Relaxed structures: Fd-3m Si(100) on P42/mnm MnO2(100)

5 cells of Si(100) on 6 of MnO2(100), with [031] along [001]; the film is strained by +2.0% and +0.0% in the plane and −0.8% along its normal. The learned potential PET-MAD placed the film on the substrate, for up to three pairs of terminations. DFT then relaxed up to 6 Å on each side of the interface, with the rest of the substrate held and the rest of the film rigid, and the same atoms of each slab alone.

The interface (H10Mn60O120Si85), relaxed in r2SCAN+rVV10:
275
Lattice="8.5874 0 0 0 8.7615 0 0 0 60.48" pbc="T T F"
O 2.86 2.79 7.135
O 5.723 2.79 7.135
O 8.585 2.79 7.135
O 2.86 7.171 7.135
O 5.723 7.171 7.135
O 8.585 7.171 7.135
Mn 1.429 2.264 8.108
Mn 4.292 2.264 8.108
Mn 7.154 2.264 8.108
Mn 1.429 6.645 8.108
Mn 4.292 6.645 8.108
Mn 7.154 6.645 8.108
O 0.002 1.186 8.879
O 2.864 1.186 8.879
O 5.727 1.186 8.879
O 0.002 5.567 8.879
O 2.864 5.567 8.879
O 5.727 5.567 8.879
O 1.431 3.455 9.503
O 4.293 3.455 9.503
O 7.155 3.455 9.503
O 1.431 7.836 9.503
O 4.293 7.836 9.503
O 7.155 7.836 9.503
Mn 0 4.377 10.316
Mn 2.862 4.377 10.316
Mn 5.725 4.377 10.316
Mn 0 8.758 10.316
Mn 2.862 8.758 10.316
Mn 5.725 8.758 10.316
O 1.432 0.852 11.162
O 4.294 0.852 11.162
O 7.157 0.852 11.162
O 1.432 5.233 11.162
O 4.294 5.233 11.162
O 7.157 5.233 11.162
O 0 3.041 11.674
O 2.862 3.041 11.674
O 5.725 3.041 11.674
O 0 7.422 11.674
O 2.862 7.422 11.674
O 5.725 7.422 11.674
Mn 1.431 2.19 12.529
Mn 4.294 2.19 12.529
Mn 7.156 2.19 12.529
Mn 1.431 6.571 12.529
Mn 4.294 6.571 12.529
Mn 7.156 6.571 12.529
O 0 1.333 13.385
O 2.862 1.333 13.385
O 5.725 1.333 13.385
O 0 5.714 13.385
O 2.862 5.714 13.385
O 5.725 5.714 13.385
O 1.431 3.524 13.862
O 4.294 3.524 13.862
O 7.156 3.524 13.862
O 1.431 7.905 13.862
O 4.294 7.905 13.862
O 7.156 7.905 13.862
Mn 0 0 14.719
Mn 2.862 0 14.719
Mn 5.725 0 14.719
Mn 0 4.381 14.719
Mn 2.862 4.381 14.719
Mn 5.725 4.381 14.719
O 1.431 0.857 15.576
O 4.294 0.857 15.576
O 7.156 0.857 15.576
O 1.431 5.238 15.576
O 4.294 5.238 15.576
O 7.156 5.238 15.576
O 0 3.047 16.052
O 2.862 3.047 16.052
O 5.725 3.047 16.052
O 0 7.428 16.052
O 2.862 7.428 16.052
O 5.725 7.428 16.052
Mn 1.431 2.19 16.909
Mn 4.294 2.19 16.909
Mn 7.156 2.19 16.909
Mn 1.431 6.571 16.909
Mn 4.294 6.571 16.909
Mn 7.156 6.571 16.909
O 0 1.333 17.766
O 2.862 1.333 17.766
O 5.725 1.333 17.766
O 0 5.714 17.766
O 2.862 5.714 17.766
O 5.725 5.714 17.766
O 1.431 3.524 18.243
O 4.294 3.524 18.243
O 7.156 3.524 18.243
O 1.431 7.905 18.243
O 4.294 7.905 18.243
O 7.156 7.905 18.243
Mn 0 0 19.1
Mn 2.862 0 19.1
Mn 5.725 0 19.1
Mn 0 4.381 19.1
Mn 2.862 4.381 19.1
Mn 5.725 4.381 19.1
O 1.431 0.857 19.957
O 4.294 0.857 19.957
O 7.156 0.857 19.957
O 1.431 5.238 19.957
O 4.294 5.238 19.957
O 7.156 5.238 19.957
O 0 3.047 20.433
O 2.862 3.047 20.433
O 5.725 3.047 20.433
O 0 7.428 20.433
O 2.862 7.428 20.433
O 5.725 7.428 20.433
Mn 1.431 2.19 21.29
Mn 4.294 2.19 21.29
Mn 7.156 2.19 21.29
Mn 1.431 6.571 21.29
Mn 4.294 6.571 21.29
Mn 7.156 6.571 21.29
O 0 1.333 22.147
O 2.862 1.333 22.147
O 5.725 1.333 22.147
O 0 5.714 22.147
O 2.862 5.714 22.147
O 5.725 5.714 22.147
O 1.431 3.524 22.624
O 4.294 3.524 22.624
O 7.156 3.524 22.624
O 1.431 7.905 22.624
O 4.294 7.905 22.624
O 7.156 7.905 22.624
Mn 0 0 23.48
Mn 2.862 0 23.48
Mn 5.725 0 23.48
Mn 0 4.381 23.48
Mn 2.862 4.381 23.48
Mn 5.725 4.381 23.48
O 1.442 0.855 24.336
O 4.277 0.867 24.344
O 7.15 0.862 24.332
O 1.429 5.239 24.334
O 4.295 5.24 24.326
O 7.167 5.243 24.339
O 8.544 3.039 24.794
O 5.714 3.075 24.845
O 2.907 7.423 24.795
O 5.731 7.449 24.836
O 0.003 7.454 24.809
O 2.858 3.095 24.871
Mn 1.4 2.166 25.626
Mn 1.458 6.59 25.593
Mn 4.291 2.171 25.701
Mn 7.117 2.172 25.68
Mn 4.338 6.532 25.668
Mn 7.154 6.577 25.683
O 5.71 1.293 26.475
O 8.582 1.32 26.496
O 2.858 5.698 26.535
O 5.734 5.667 26.485
O 2.829 1.424 26.635
O 0.054 5.837 26.557
O 1.188 3.543 26.91
O 1.539 7.96 26.885
O 4.375 7.712 27.15
O 7.173 7.763 27.114
O 7.055 3.312 27.238
O 4.357 3.373 27.173
Mn 2.724 4.175 27.574
Mn 8.433 4.413 27.743
Mn 0.147 8.741 27.801
Mn 5.807 8.696 27.836
Mn 2.915 8.598 27.913
Mn 5.645 4.362 27.982
O 7.082 5.344 28.847
O 7.37 0.812 28.902
O 4.404 0.533 29.053
O 2.028 3.629 29.24
O 1.36 8.176 29.26
O 4.362 4.756 29.384
Si 3.167 4.111 30.311
Si 7.255 1.534 30.426
Si 7.204 5.932 30.409
Si 4.996 0.693 30.614
Si 0.751 7.317 30.566
Si 7.299 3.83 31.56
Si 5.604 7.375 31.604
Si 3.77 2.289 31.747
Si 2.119 5.722 31.678
Si 0.198 0.399 31.86
Si 2.047 1.313 33.033
Si 0.425 4.686 33.002
Si 3.856 6.553 33.002
Si 5.56 3.088 33.055
Si 7.154 8.222 33.196
Si 6.357 1.302 34.423
Si 1.245 3.019 34.426
Si 4.673 4.81 34.4
Si 8.121 6.451 34.398
Si 2.962 8.299 34.356
Si 4.671 0.395 35.759
Si 8.106 2.147 35.759
Si 2.953 3.9 35.759
Si 6.388 5.652 35.759
Si 1.236 7.404 35.759
Si 0.378 0.395 37.097
Si 3.813 2.147 37.097
Si 7.248 3.9 37.097
Si 2.095 5.652 37.097
Si 5.53 7.404 37.097
Si 2.095 1.271 38.452
Si 5.53 3.024 38.452
Si 0.377 4.776 38.452
Si 3.812 6.528 38.452
Si 7.247 8.281 38.452
Si 6.389 1.271 39.79
Si 1.236 3.024 39.79
Si 4.671 4.776 39.79
Si 8.106 6.528 39.79
Si 2.954 8.281 39.79
Si 4.671 0.395 41.145
Si 8.106 2.147 41.145
Si 2.953 3.9 41.145
Si 6.388 5.652 41.145
Si 1.236 7.404 41.145
Si 0.378 0.395 42.483
Si 3.813 2.147 42.483
Si 7.248 3.9 42.483
Si 2.095 5.652 42.483
Si 5.53 7.404 42.483
Si 2.095 1.271 43.838
Si 5.53 3.024 43.838
Si 0.377 4.776 43.838
Si 3.812 6.528 43.838
Si 7.247 8.281 43.838
Si 6.389 1.271 45.176
Si 1.236 3.024 45.176
Si 4.671 4.776 45.176
Si 8.106 6.528 45.176
Si 2.954 8.281 45.176
Si 4.671 0.395 46.531
Si 8.106 2.147 46.531
Si 2.953 3.9 46.531
Si 6.388 5.652 46.531
Si 1.236 7.404 46.531
Si 0.374 0.394 47.865
Si 3.809 2.147 47.865
Si 7.244 3.899 47.865
Si 2.092 5.651 47.865
Si 5.527 7.403 47.865
Si 2.1 1.252 49.219
Si 5.535 3.004 49.219
Si 0.383 4.756 49.219
Si 3.818 6.509 49.219
Si 7.253 8.261 49.219
Si 6.393 1.247 50.554
Si 1.241 2.999 50.554
Si 4.676 4.752 50.554
Si 8.111 6.504 50.554
Si 2.958 8.256 50.554
Si 4.533 0.65 51.847
Si 7.968 2.402 51.847
Si 2.815 4.154 51.847
Si 6.25 5.907 51.847
Si 1.098 7.659 51.847
H 0.425 0.194 52.108
H 3.86 1.946 52.108
H 7.295 3.699 52.108
H 2.143 5.451 52.108
H 5.577 7.203 52.108
H 4.823 0.115 53.201
H 8.258 1.867 53.201
H 3.106 3.619 53.201
H 6.54 5.372 53.201
H 1.388 7.124 53.201

The strained slab of Fd-3m Si(100) alone (H10Si85), relaxed in r2SCAN+rVV10:
95
Lattice="8.5874 0 0 0 8.7615 0 0 0 36" pbc="T T F"
Si 7.79 1.702 6.635
Si 3.96 4.071 6.615
Si 7.305 5.751 6.669
Si 5.82 0.692 7.217
Si 0.716 6.766 7.177
Si 0.542 0.236 7.911
Si 4.056 2.086 7.87
Si 7.557 3.725 7.88
Si 2.403 5.307 7.903
Si 5.952 7.209 7.932
Si 2.373 1.068 9.2
Si 4.113 6.368 9.203
Si 5.815 2.959 9.285
Si 0.695 4.474 9.315
Si 7.554 8.093 9.43
Si 6.663 1.153 10.646
Si 4.931 4.657 10.639
Si 8.426 6.271 10.65
Si 3.242 8.102 10.581
Si 1.565 2.768 10.65
Si 4.965 0.211 11.991
Si 8.4 1.964 11.991
Si 3.248 3.716 11.991
Si 6.683 5.468 11.991
Si 1.53 7.221 11.991
Si 0.672 0.211 13.329
Si 4.107 1.964 13.329
Si 7.542 3.716 13.329
Si 2.389 5.468 13.329
Si 5.824 7.221 13.329
Si 2.389 1.088 14.684
Si 5.824 2.84 14.684
Si 0.671 4.592 14.684
Si 4.106 6.345 14.684
Si 7.541 8.097 14.684
Si 6.683 1.088 16.022
Si 1.531 2.84 16.022
Si 4.966 4.592 16.022
Si 8.401 6.345 16.022
Si 3.248 8.097 16.022
Si 4.965 0.211 17.377
Si 8.4 1.964 17.377
Si 3.248 3.716 17.377
Si 6.683 5.468 17.377
Si 1.53 7.221 17.377
Si 0.672 0.211 18.715
Si 4.107 1.964 18.715
Si 7.542 3.716 18.715
Si 2.389 5.468 18.715
Si 5.824 7.221 18.715
Si 2.389 1.088 20.07
Si 5.824 2.84 20.07
Si 0.671 4.592 20.07
Si 4.106 6.345 20.07
Si 7.541 8.097 20.07
Si 6.683 1.088 21.408
Si 1.531 2.84 21.408
Si 4.966 4.592 21.408
Si 8.401 6.345 21.408
Si 3.248 8.097 21.408
Si 4.965 0.211 22.763
Si 8.4 1.964 22.763
Si 3.248 3.716 22.763
Si 6.683 5.468 22.763
Si 1.53 7.221 22.763
Si 0.669 0.21 24.097
Si 4.104 1.963 24.097
Si 7.539 3.715 24.097
Si 2.386 5.467 24.097
Si 5.821 7.22 24.097
Si 2.395 1.068 25.451
Si 5.83 2.821 25.451
Si 0.677 4.573 25.451
Si 4.112 6.325 25.451
Si 7.547 8.077 25.451
Si 6.688 1.063 26.786
Si 1.535 2.816 26.786
Si 4.97 4.568 26.786
Si 8.405 6.32 26.786
Si 3.253 8.072 26.786
Si 4.827 0.466 28.079
Si 8.262 2.218 28.079
Si 3.11 3.971 28.079
Si 6.545 5.723 28.079
Si 1.392 7.475 28.079
H 0.719 0.01 28.34
H 4.154 1.763 28.34
H 7.589 3.515 28.34
H 2.437 5.267 28.34
H 5.872 7.019 28.34
H 8.552 1.683 29.433
H 3.4 3.436 29.433
H 6.835 5.188 29.433
H 1.682 6.94 29.433
H 5.117 8.693 29.433
